Relaxed structures: amorphous SiO2/HfO2 with an oxide layer of 50% Ga and 50% Ge

Each slab has the added oxide between SiO2 below and HfO2 above. Learned potentials melted, quenched and relaxed it. DFT then relaxed only its middle, for up to 12 steps.

A slab (Ga4Ge4Hf24O110Si24), relaxed in r2SCAN:
166
Lattice="10.5 0 0 0 10.5 0 0 0 29" pbc="T T F"
O 2.688 8.373 5.303
O 5.634 8.903 5.343
O 8.114 7.74 5.4
O 8.917 5.226 5.636
O 0.233 7.231 5.625
O 9.83 2.774 5.848
O 2.514 5.866 5.973
Si 4.132 8.754 6.005
O 1.936 1.716 6.124
O 7.098 3.295 6.052
Si 9.237 6.753 6.063
Si 7.04 8.724 6.147
Si 1.753 7.309 6.151
O 4.581 2.198 6.313
Si 8.638 3.799 6.349
O 4.945 4.82 6.294
O 7.721 10.191 6.366
O 3.812 10.216 6.613
O 10.269 0.332 6.719
Si 0.407 1.832 6.675
Si 5.612 3.394 6.717
Si 3.354 1.25 6.824
Si 3.883 5.871 6.868
O 4.424 7.41 6.893
Si 8.854 0.055 7.479
O 9.16 6.843 7.686
O 6.888 8.104 7.669
O 1.863 7.658 7.77
O 8.757 3.938 7.976
O 0.353 2.418 8.213
O 8.46 1.379 8.329
O 5.71 3.415 8.321
O 3.043 1.366 8.393
O 3.432 5.638 8.423
Si 8.254 7.881 8.541
O 9.001 9.326 8.523
Si 9.342 2.672 8.807
Si 2.546 6.866 9.048
Si 3.011 1.743 9.924
Si 5.711 3.167 9.93
O 1.372 6.187 9.937
O 3.17 8.088 9.895
O 8.017 7.462 10.073
O 5.403 9.678 10.057
O 4.505 2.175 10.332
O 1.982 2.946 10.258
O 9.742 2.899 10.378
O 7.074 2.505 10.569
Si 4.52 8.426 10.673
O 2.532 0.437 10.762
O 5.546 4.52 10.767
O 5.277 7.006 10.789
Si 0.659 3.005 11.203
Si 1.652 5.742 11.468
O 3.227 5.437 11.572
Si 4.826 5.673 11.598
Si 8.195 8.064 11.57
O 9.755 8.512 11.726
Ge 5.805 10.153 11.754
O 0.729 4.483 11.888
O 7.407 9.458 11.896
O 4.482 9.037 12.217
Si 1.974 0.583 12.284
O 0.844 1.772 12.259
Ge 7.214 2.287 12.336
O 1.355 7.024 12.413
O 5.906 1.12 12.641
O 7.805 7.02 12.721
Si 0.461 8.322 12.752
O 1.3 9.7 12.781
O 8.665 1.469 12.87
O 3.282 0.972 13.138
O 5.221 5.793 13.153
O 6.93 3.696 13.267
Ga 8.935 0.329 14.163
O 2.827 3.439 14.291
Ga 7.317 7.649 14.348
O 10.484 8.013 14.294
Ge 3.45 1.818 14.649
O 9.454 4.035 14.723
Ga 7.682 4.411 14.73
Ge 4.69 6.437 14.682
O 2.903 6.496 14.774
O 8.244 9.226 14.775
O 5.58 7.885 14.923
Ga 1.325 7.255 15.264
O 10.086 0.42 15.538
O 4.911 2.163 15.517
O 7.66 6.182 15.474
O 2.376 0.911 15.651
Hf 2.677 4.567 15.819
O 4.7 5.047 15.766
O 0.822 5.575 15.925
Si 10.306 4.248 16.036
O 0.959 3.137 16.249
Hf 9.593 9.036 16.441
O 7.148 3.912 16.46
O 1.202 8.582 16.5
Hf 1.078 1.151 17.074
Hf 5.372 3.298 17.12
O 7.765 9.666 17.316
O 9.415 4.381 17.401
O 3.296 3.679 17.549
O 9.266 7.247 17.525
O 4.852 9.573 17.461
Hf 7.629 5.724 17.571
O 3.582 6.92 17.672
Si 6.329 9.113 17.907
Hf 2.652 8.662 18.021
O 10.12 10.361 17.952
O 6.456 7.498 18.134
O 2.558 0.2 18.181
O 5.538 1.81 18.352
O 5.886 5.066 18.41
O 0.795 2.473 18.719
Hf 4.48 0.375 19.212
Hf 4.742 6.643 19.211
O 1.222 8.008 19.157
Hf 8.521 10.437 19.226
Hf 9.736 3.623 19.34
O 6.469 9.944 19.331
Hf 2.406 3.639 19.36
Hf 10.167 6.965 19.404
O 0.749 5.014 19.471
O 8.585 5.372 19.614
O 3.837 8.709 19.745
O 8.684 1.885 19.771
O 3.331 1.94 19.916
O 3.462 5.272 19.887
O 8.908 8.633 19.888
O 4.76 0.045 21.488
O 10.009 0.047 21.488
O 10.006 3.547 21.488
O 4.755 3.555 21.486
O 4.761 7.047 21.486
O 10.01 7.05 21.485
O 2.233 0.049 21.683
O 7.484 0.047 21.679
O 2.23 3.548 21.683
O 7.48 3.548 21.682
O 2.236 7.05 21.677
O 7.485 7.049 21.685
Hf 3.346 1.799 21.972
Hf 8.598 1.798 21.972
Hf 3.349 5.299 21.97
Hf 8.597 5.298 21.971
Hf 3.353 8.799 21.972
Hf 8.602 8.799 21.973
Hf 0.764 0.046 23.071
Hf 6.017 0.047 23.07
Hf 0.76 3.547 23.072
Hf 6.01 3.548 23.069
Hf 0.767 7.048 23.067
Hf 6.014 7.048 23.072
O 4.72 1.804 23.441
O 9.969 1.799 23.445
O 4.717 5.301 23.446
O 9.97 5.301 23.442
O 4.725 8.797 23.446
O 9.976 8.8 23.445
O 1.91 1.797 23.499
O 7.16 1.797 23.495
O 1.911 5.299 23.493
O 7.159 5.297 23.496
O 1.917 8.797 23.494
O 7.166 8.8 23.497

A slab (Ga4Ge4Hf24O110Si24), relaxed in r2SCAN:
166
Lattice="10.5 0 0 0 10.5 0 0 0 29" pbc="T T F"
O 8.064 9.692 5.274
O 6.904 7.275 5.516
O 8.141 2.042 5.716
O 1.685 6.778 5.786
O 9.667 7.594 5.79
O 1.143 9.414 5.779
O 4.306 6.373 5.912
Si 8.178 8.204 5.98
O 1.596 1.596 6.093
O 2.412 4.269 6.154
Si 8.206 0.493 6.269
Si 0.683 7.931 6.314
Si 2.838 5.842 6.439
O 10.346 3.455 6.468
Si 5.647 7.048 6.568
Si 0.858 0.258 6.661
Si 1.409 3.101 6.726
O 9.749 0.4 6.784
Si 8.802 3.103 6.792
O 8.108 4.556 6.967
O 5.395 8.51 7.297
O 6.993 0.261 7.364
O 7.948 8.412 7.6
O 6.148 6.028 7.716
O 0.767 7.976 7.944
O 2.857 6.079 8.033
Si 6.639 9.309 8.033
O 8.52 2.298 8.189
O 1.36 10.481 8.184
O 1.627 2.932 8.313
Si 7.375 5.182 8.285
O 4.123 1.763 8.671
Si 0.899 9.18 9.035
Si 2.943 2.793 9.227
O 6.852 3.969 9.218
O 8.252 6.04 9.394
O 3.594 4.234 9.531
Si 3.48 5.85 9.5
O 4.636 7.012 9.476
O 3.679 9.686 9.49
Si 7.959 2.779 9.636
O 6.221 9.173 9.601
O 9.9 9.685 9.607
Si 3.795 0.747 9.938
Si 4.758 8.545 10.012
O 2.547 1.722 10.431
O 9.365 3.038 10.424
O 1.274 8.608 10.53
O 7.139 1.799 10.626
O 2.828 6.164 10.973
Si 8.728 6.229 10.952
Si 10.185 8.962 11.033
O 4.868 0.812 11.135
O 9.173 7.74 11.208
O 10.016 5.308 11.302
O 5.297 3.565 11.424
Si 5.838 2.034 11.566
O 4.367 8.344 11.565
Si 9.883 3.751 11.785
O 7.64 5.858 12.148
Si 3.438 7.129 12.135
O 10.115 9.838 12.366
O 0.712 3.366 12.592
O 8.641 3.591 12.846
O 4.57 6.343 13.093
O 5.9 2.043 13.204
Hf 5.047 4.295 13.213
O 2.393 7.662 13.184
Si 8.036 4.951 13.497
O 5.594 9.617 13.63
O 3.417 3.566 13.892
Si 10.415 9.583 13.936
Ga 5.163 8.01 14.204
O 1.446 10.097 14.23
O 6.67 4.607 14.312
O 10.461 8.013 14.348
Ga 5.488 0.702 14.393
Hf 1.564 3.724 14.36
O 9.166 5.515 14.483
O 9.332 0.004 14.745
O 6.564 7.179 14.997
O 1.578 5.556 15.104
Hf 1.801 7.496 15.073
O 1.355 2.163 15.517
O 4.096 1.108 15.617
O 3.851 8.208 15.57
O 6.705 1.008 15.776
Hf 2.094 0.415 15.877
Ga 9.092 6.617 15.877
Ge 8.388 0.766 15.98
Ge 6.27 6.113 16.31
O 9.198 2.256 16.444
O 4.827 5.143 16.37
O 8.813 8.283 16.403
O 1.302 8.852 16.583
O 7.784 5.712 17.071
O 2.874 3.804 17.289
O 10.422 6.461 17.336
Hf 4.996 1.426 17.506
Si 3.672 5.173 17.522
O 2.974 6.673 17.527
O 0.666 0.524 17.631
Hf 4.306 8.541 17.563
O 3.248 10.317 17.553
O 8.613 10.48 17.607
O 6.125 3.023 17.672
O 5.847 7.196 17.724
Hf 10.081 8.907 17.722
O 5.773 10.083 17.857
Ge 10.078 1.945 17.958
O 0.449 3.522 18.082
Ge 10.328 5.166 18.482
O 3.605 1.779 19.009
O 8.877 2.049 19.203
Hf 2.357 3.284 19.207
Hf 7.285 3.342 19.229
O 3.707 5.08 19.221
Hf 7.342 6.804 19.187
O 8.642 8.4 19.154
Hf 7.304 10.138 19.237
O 8.817 5.062 19.311
O 3.365 8.471 19.349
Hf 2.124 10.37 19.262
Ga 2.688 6.725 19.522
O 0.791 8.91 19.562
O 6.338 1.49 19.715
O 1.156 5.372 19.654
O 1.116 1.654 19.769
O 6.338 5.114 19.756
O 6.24 8.526 19.818
O 2.187 3.374 21.367
O 7.442 3.371 21.375
O 2.191 6.87 21.367
O 7.442 6.864 21.372
O 2.187 10.368 21.366
O 7.436 10.374 21.373
O 4.912 3.37 21.56
O 10.163 3.375 21.571
O 4.915 6.87 21.568
O 10.163 6.874 21.563
O 4.911 10.373 21.569
O 10.157 10.371 21.558
Hf 0.772 1.621 21.847
Hf 0.776 8.624 21.848
Hf 6.027 1.623 21.858
Hf 0.778 5.125 21.852
Hf 6.029 5.12 21.855
Hf 6.025 8.622 21.855
Hf 3.439 3.37 22.951
Hf 8.691 3.372 22.961
Hf 3.439 6.87 22.954
Hf 8.692 6.871 22.956
Hf 3.436 10.37 22.953
Hf 8.69 10.37 22.955
O 2.14 1.621 23.319
O 7.393 1.625 23.334
O 2.141 5.126 23.329
O 7.394 5.12 23.333
O 2.144 8.623 23.323
O 7.396 8.62 23.325
O 4.581 1.625 23.379
O 9.835 1.616 23.375
O 4.583 5.116 23.374
O 9.837 5.126 23.38
O 4.585 8.62 23.379
O 9.838 8.623 23.376

A slab (Ga4Ge4Hf24O110Si24), relaxed in r2SCAN:
166
Lattice="10.5 0 0 0 10.5 0 0 0 29" pbc="T T F"
O 3.106 8.949 5.232
O 0.48 10.253 5.261
O 5.95 8.423 5.383
O 4.925 0.256 5.712
O 8.492 9.428 5.819
Si 4.584 9.181 5.91
O 8.967 1.576 5.961
Si 1.683 9.349 5.955
Si 9.61 0.079 6.139
O 7.892 6.78 6.058
Si 7.364 8.308 6.227
O 0.907 7.991 6.348
O 6.48 2.259 6.476
O 8.209 4.13 6.651
O 10.202 5.732 6.771
Si 5.309 1.259 6.916
Si 8.014 2.541 6.883
Si 8.597 5.654 7.002
O 3.987 2.076 7.285
O 2.145 10.183 7.267
Si 0.682 6.831 7.426
O 4.511 8.769 7.504
O 10.131 0.107 7.697
O 2.105 6.207 7.798
O 7.072 8.589 7.81
O 5.833 0.377 8.179
O 1.533 2.036 8.245
Si 1.116 0.447 8.26
Si 5.747 9.278 8.449
O 8.243 2.182 8.455
Si 3.064 2.583 8.483
O 3.358 4.165 8.551
O 8.265 6.064 8.552
O 0.012 7.313 8.831
Si 2.675 5.5 9.118
O 4.081 6.364 9.323
Si 9.118 6.984 9.644
O 0.973 10.215 9.648
O 3.661 1.808 9.768
O 5.473 8.606 9.906
Si 8.239 2.506 10.085
O 7.72 4.021 10.219
Si 4.997 7.114 10.411
O 8.676 8.412 10.387
O 1.911 5.538 10.513
O 6.341 6.272 10.762
O 9.66 2.122 10.855
O 9.003 6.044 10.982
O 3.107 10.02 11.025
Si 3.754 0.977 11.136
O 7.205 1.756 11.075
Si 1.532 9.864 11.079
Si 7.555 5.28 11.223
O 1.187 8.351 11.469
O 5.189 0.538 11.647
O 3.94 7.122 11.688
Si 2.855 5.903 11.827
O 0.953 0.465 12.082
O 3.75 4.593 12.064
Ge 8.775 8.728 12.124
Si 10.028 1.213 12.184
O 3.082 1.976 12.214
Si 6.249 1.517 12.34
O 9.011 10.442 12.267
O 7.339 4.849 12.74
Si 3.823 3.22 12.91
O 1.717 6.248 12.929
Si 1.002 7.719 12.949
O 5.412 2.814 12.959
O 9.893 7.78 13.138
O 7.368 8.382 13.135
O 10.173 2.122 13.54
O 6.887 0.775 13.596
O 1.764 8.519 14.121
O 3.004 3.52 14.242
Ga 6.911 4.864 14.462
Ge 7.389 8.132 14.86
O 6.285 6.745 14.983
Si 0.136 1.893 15.104
Ga 6.18 0.59 15.213
O 1.486 1.013 15.21
O 8.507 4.792 15.322
O 5.549 4.38 15.615
O 0.616 6.07 15.591
O 3.273 6.056 15.564
Hf 2.204 4.369 15.793
O 9.429 1.201 15.863
O 8.688 7.628 15.947
Hf 1.897 7.683 15.867
O 6.774 9.43 15.88
O 4.581 1.039 15.987
O 0.442 3.305 16.021
O 6.832 2.091 16.111
Ge 9.41 6.012 16.112
Ga 2.812 1.053 16.392
Hf 5.037 6.232 16.5
O 3.115 2.896 16.832
O 3.675 8.082 16.901
O 0.638 8.724 16.861
Hf 5.171 2.848 17.179
Hf 8.273 1.524 17.404
O 1.912 5.14 17.831
O 9.497 5.603 17.824
O 2.582 10.368 17.92
O 5.08 4.79 17.976
O 6.221 7.103 18.04
O 8.73 10.128 17.958
Hf 0.231 3.881 18.225
O 5.37 9.779 18.207
O 9.079 2.913 18.387
Hf 7.246 8.861 18.355
Ge 3.781 8.981 18.468
O 6.532 1.968 18.558
Hf 10.427 8.991 18.655
O 4.04 1.916 19.084
O 1.24 2.548 19.178
O 8.815 7.794 19.2
O 1.228 7.685 19.314
O 3.905 7.38 19.386
Hf 5.502 5.912 19.631
Hf 2.18 6.046 19.636
Hf 5.529 0.739 19.717
Hf 2.226 1.013 19.694
Ga 9.026 6.019 19.742
O 0.237 5.058 20.029
O 0.584 10.276 20.009
O 7.364 5.22 20.073
O 7.073 9.846 20.092
O 3.783 9.987 20.139
O 3.84 4.927 20.218
O 2.091 0.855 21.78
O 5.592 0.854 21.784
O 9.092 0.855 21.784
O 2.093 6.106 21.789
O 5.592 6.102 21.787
O 9.096 6.106 21.786
O 2.096 3.579 21.979
O 5.595 3.576 21.98
O 9.095 3.579 21.984
O 2.095 8.827 21.982
O 5.596 8.826 21.978
O 9.094 8.827 21.98
Hf 0.345 4.694 22.271
Hf 3.846 4.693 22.269
Hf 7.345 4.691 22.268
Hf 0.344 9.942 22.265
Hf 3.846 9.94 22.264
Hf 7.346 9.942 22.267
Hf 2.095 2.104 23.366
Hf 5.594 2.104 23.37
Hf 9.095 2.104 23.37
Hf 2.094 7.356 23.374
Hf 5.594 7.355 23.37
Hf 9.094 7.355 23.371
O 0.344 0.809 23.737
O 3.844 0.808 23.735
O 7.345 0.808 23.741
O 0.344 6.06 23.745
O 3.846 6.059 23.742
O 7.345 6.059 23.74
O 0.347 3.249 23.794
O 3.844 3.25 23.794
O 7.343 3.249 23.796
O 0.344 8.503 23.794
O 3.846 8.501 23.794
O 7.343 8.5 23.795

A slab (Ga4Ge4Hf24O110Si24), relaxed in r2SCAN:
166
Lattice="10.5 0 0 0 10.5 0 0 0 29" pbc="T T F"
O 5.563 3.87 5.269
O 8.309 4.967 5.283
O 2.836 3.386 5.503
O 0.028 6.51 5.542
O 0.514 9.245 5.658
O 0.252 3.848 5.766
O 1.137 1.319 5.961
Si 7.028 4.199 5.971
Si 9.777 5.136 6.005
Si 4.324 3.213 6.145
O 6.629 0.207 6.163
O 9.182 0.542 6.182
O 7.637 2.713 6.179
Si 1.472 2.885 6.239
O 4.456 1.588 6.274
O 4.326 9.26 6.322
Si 0.607 7.782 6.373
Si 0.201 0.11 6.494
Si 5.103 0.162 6.715
Si 7.81 1.194 6.679
O 2.194 7.564 6.691
O 6.644 5.121 7.266
Si 3.623 8.075 7.261
O 4.559 6.758 7.475
O 4.365 4.037 7.568
O 9.522 5.233 7.592
O 10.154 7.907 7.696
O 1.792 2.909 7.831
Si 5.218 5.362 8.034
O 0.399 10.289 8.115
O 5.194 0.178 8.323
O 7.838 1.337 8.28
O 3.38 8.829 8.687
Si 10.381 8.952 8.928
Si 9.714 4.81 9.091
O 8.803 3.527 9.204
Si 1.462 2.991 9.424
Si 4.268 9.967 9.468
Si 7.851 2.321 9.571
O 0.689 4.419 9.57
O 5.377 5.42 9.624
O 8.922 8.991 9.676
O 9.178 6.027 9.984
O 0.53 1.797 10.088
O 6.474 3.04 10.06
O 0.943 8.862 10.138
O 2.998 0.16 10.194
O 2.841 3.156 10.236
O 5.247 9.594 10.696
Si 5.968 4.422 10.767
O 8.512 1.627 10.867
Si 2.113 9.57 11.065
Si 10.032 1.287 11.307
Si 8.776 9.083 11.302
O 7.111 5.35 11.53
Si 8.611 6.044 11.475
O 2.906 8.239 11.492
Si 3.183 3.709 11.73
O 9.88 10.204 11.706
O 4.794 4.012 11.787
O 7.422 9.612 11.928
O 2.424 5.118 11.951
O 8.863 7.566 11.952
Si 5.857 9.783 12.193
O 9.465 4.991 12.42
Ga 2.766 6.761 12.444
O 1.822 10.495 12.373
O 0.135 1.973 12.655
O 5.669 0.794 12.791
O 2.722 2.549 12.767
Si 1.615 1.41 13.167
O 5.324 8.656 13.218
O 7.644 2.943 13.299
Ge 8.52 4.33 13.709
Ge 6.318 1.865 14.018
O 3.197 7.252 14.076
Si 4.714 7.713 14.412
O 5.124 3.007 14.465
O 5.613 6.356 14.579
O 1.663 1.129 14.726
O 8.31 5.602 14.829
O 2.792 4.642 15.112
O 7.113 1.098 15.327
O 0.337 5.537 15.482
Ga 3.844 3.292 15.686
O 4.649 8.485 15.815
Hf 6.423 5.531 16.16
Ge 9.507 6.451 16.221
Ge 1.892 5.492 16.292
O 10.393 7.979 16.271
Ga 1.263 1.54 16.43
O 7.478 3.847 16.438
O 10.441 2.789 16.621
O 7.871 7.169 16.556
O 3.027 2.199 16.968
O 4.834 4.294 17.003
Hf 7.659 2.002 17.051
O 2.41 6.982 17.214
O 8.305 0.043 17.552
O 0.531 0.215 17.597
O 5.733 6.699 17.672
Hf 4.161 8.235 17.718
O 1.81 4.61 17.874
O 9.532 5.578 17.867
Hf 0.824 8.65 17.852
Hf 7.552 8.685 17.946
O 2.683 9.557 17.984
O 5.711 9.511 18.122
O 6.015 1.992 18.173
Ga 4.338 3.139 18.383
Hf 10.44 3.539 18.458
O 9.42 8.537 18.745
O 8.823 2.307 18.794
Hf 9.471 0.436 19.277
Hf 2.301 0.575 19.442
O 0.884 2.053 19.386
Hf 2.348 5.896 19.448
O 0.868 7.246 19.401
Hf 5.635 0.491 19.532
O 3.977 7.108 19.469
O 3.931 1.81 19.56
Hf 5.91 5.958 19.579
O 7.421 7.391 19.566
Hf 9.356 6.548 19.652
O 4.189 4.558 19.782
O 0.445 4.832 20.036
O 7.545 4.868 19.953
O 0.669 9.912 19.996
O 7.568 10.19 19.952
O 4.036 9.903 20.062
O 2.316 0.635 21.61
O 5.821 0.633 21.61
O 9.319 0.637 21.611
O 2.325 5.885 21.624
O 5.824 5.884 21.624
O 9.327 5.89 21.63
O 2.32 3.359 21.815
O 5.823 3.358 21.812
O 9.322 3.362 21.819
O 2.325 8.606 21.807
O 5.823 8.603 21.808
O 9.324 8.608 21.816
Hf 0.573 4.476 22.111
Hf 4.072 4.473 22.104
Hf 7.572 4.476 22.109
Hf 0.574 9.724 22.092
Hf 4.074 9.722 22.09
Hf 7.572 9.721 22.094
Hf 2.319 1.883 23.198
Hf 5.821 1.883 23.197
Hf 9.32 1.884 23.2
Hf 2.326 7.139 23.206
Hf 5.823 7.137 23.206
Hf 9.326 7.14 23.212
O 0.568 0.589 23.567
O 4.071 0.591 23.562
O 7.569 0.589 23.567
O 0.57 3.03 23.633
O 4.07 3.031 23.628
O 7.569 3.031 23.631
O 0.581 5.843 23.587
O 4.076 5.842 23.579
O 7.574 5.842 23.584
O 0.578 8.287 23.626
O 4.074 8.287 23.626
O 7.572 8.285 23.628

A slab (Ga4Ge4Hf24O110Si24), relaxed in r2SCAN:
166
Lattice="10.5 0 0 0 10.5 0 0 0 29" pbc="T T F"
O 8.124 0.929 5.293
O 7.974 6.078 5.437
O 9.106 3.44 5.494
O 7.489 8.835 5.511
O 5.513 0.102 5.607
O 0.269 1.223 5.565
Si 9.298 1.867 5.931
Si 7.098 10.354 5.955
O 2.879 0.58 6.106
O 4.642 2.486 6.198
Si 8.251 4.642 6.216
O 5.643 7.14 6.231
Si 7.268 7.373 6.191
O 6.774 4.021 6.416
O 1.047 9.253 6.37
Si 1.318 0.357 6.486
Si 4.408 0.924 6.49
O 4.247 4.987 6.453
O 2.831 7.26 6.55
Si 5.257 3.793 6.885
Si 4.265 6.544 6.873
Si 1.547 7.996 7.276
O 7.22 0.104 7.567
O 9.171 1.807 7.552
O 9.016 5.047 7.605
O 0.276 7.023 7.559
O 8.074 7.434 7.624
O 1.049 0.831 8.023
O 4.71 0.629 8.08
Si 9.333 6.546 8.179
O 5.75 8.758 8.383
O 5.366 3.629 8.497
O 4.401 6.579 8.495
Si 6.03 10.327 8.621
Si 10.263 1.562 8.704
O 2.059 8.61 8.684
O 2.837 3.448 9.057
O 0.192 3.025 9.255
Si 5.198 7.648 9.39
Si 4.337 3.582 9.759
O 9.428 6.544 9.797
O 9.681 0.581 9.856
O 6.357 0.203 10.143
Si 1.583 3.106 10.059
Si 2.524 8.207 10.149
O 6.463 7.143 10.242
O 2.084 6.682 10.408
O 4.12 8.327 10.39
O 1.775 1.611 10.645
O 4.613 4.883 10.722
O 4.419 2.372 10.853
O 9.512 8.764 11.147
O 1.794 9.288 11.052
O 1.471 4.217 11.237
Si 9.514 7.149 11.306
Si 9.556 10.377 11.314
Si 1.772 0.301 11.597
Si 6.663 0.07 11.734
Si 1.693 5.765 11.688
Si 6.67 7.463 11.821
O 8.208 0.455 12.003
O 0.26 6.454 12.116
O 8.144 6.854 12.176
O 6.51 9.024 12.17
O 0.296 0.278 12.27
O 3.191 0.419 12.324
Si 4.22 1.668 12.317
Si 4.62 5.384 12.275
O 5.705 1.042 12.611
O 3.056 5.714 12.615
O 5.457 6.732 12.573
O 5.495 4.318 13.159
O 3.606 2.654 13.474
O 0.406 2.435 13.734
O 8.063 3.311 13.784
Ga 1.974 3.253 14.221
Ge 6.645 4.079 14.434
O 1.471 4.955 14.499
Ge 9.413 2.443 14.574
O 8.198 8.654 14.896
O 3.793 0.375 15.056
O 9.038 0.809 15.057
O 6.935 5.727 15.216
O 9.851 6.495 15.434
Ga 4.282 2.024 15.526
Ge 8.241 7.008 15.503
O 5.852 3.124 15.683
O 5.399 8.024 15.718
Ga 0.311 5.005 15.829
Ge 7.924 10.191 15.781
O 6.328 0.26 15.941
O 2.7 2.94 15.926
Ga 4.805 9.709 15.934
O 9.631 3.477 16.006
Hf 5.693 6.58 16.922
O 7.862 7.178 17.254
O 8.406 9.864 17.473
O 4.361 1.985 17.633
O 0.823 4.535 17.62
O 4.78 4.714 17.589
O 3.835 6.963 17.634
O 7.797 1.932 17.74
O 3.978 9.687 17.659
O 0.726 1.968 17.817
O 7.757 4.469 17.827
O 0.819 7.16 17.789
Hf 2.456 2.974 17.937
O 0.81 9.627 17.855
Hf 6.108 3.106 18.033
Hf 9.464 3.033 18.091
Hf 9.667 8.358 18.119
Hf 2.484 8.338 18.237
O 6.021 6.748 18.98
Hf 4.389 0.413 19.244
Hf 7.723 0.43 19.257
Hf 0.793 0.527 19.308
Hf 0.782 5.748 19.29
Hf 4.197 5.723 19.321
Hf 7.735 5.727 19.338
O 2.601 1.553 19.416
O 6.041 1.654 19.484
O 9.452 6.836 19.452
O 9.495 1.546 19.556
O 2.593 4.317 19.566
O 9.618 4.311 19.717
O 2.487 6.881 19.722
O 6.092 9.674 19.724
O 6.034 4.315 19.792
O 9.503 9.501 19.756
O 2.573 9.578 19.811
O 0.801 0.209 21.41
O 4.301 0.216 21.406
O 7.801 0.216 21.408
O 0.805 5.459 21.413
O 4.302 5.467 21.411
O 7.801 5.468 21.413
O 0.803 2.933 21.604
O 4.302 2.941 21.607
O 7.805 2.942 21.601
O 0.802 8.183 21.595
O 4.303 8.19 21.608
O 7.801 8.19 21.607
Hf 2.552 4.054 21.896
Hf 6.053 4.059 21.892
Hf 9.555 4.056 21.895
Hf 2.551 9.303 21.888
Hf 6.051 9.306 21.894
Hf 9.553 9.305 21.889
Hf 0.801 1.465 22.995
Hf 4.301 1.468 22.992
Hf 7.802 1.472 22.991
Hf 0.802 6.72 22.993
Hf 4.301 6.718 22.997
Hf 7.801 6.721 22.998
O 2.55 0.173 23.36
O 6.049 0.178 23.363
O 9.551 0.175 23.361
O 2.55 2.615 23.424
O 6.054 2.618 23.416
O 9.552 2.617 23.421
O 2.554 5.426 23.367
O 6.05 5.427 23.366
O 9.552 5.427 23.366
O 2.547 7.868 23.419
O 6.052 7.869 23.425
O 9.555 7.87 23.418
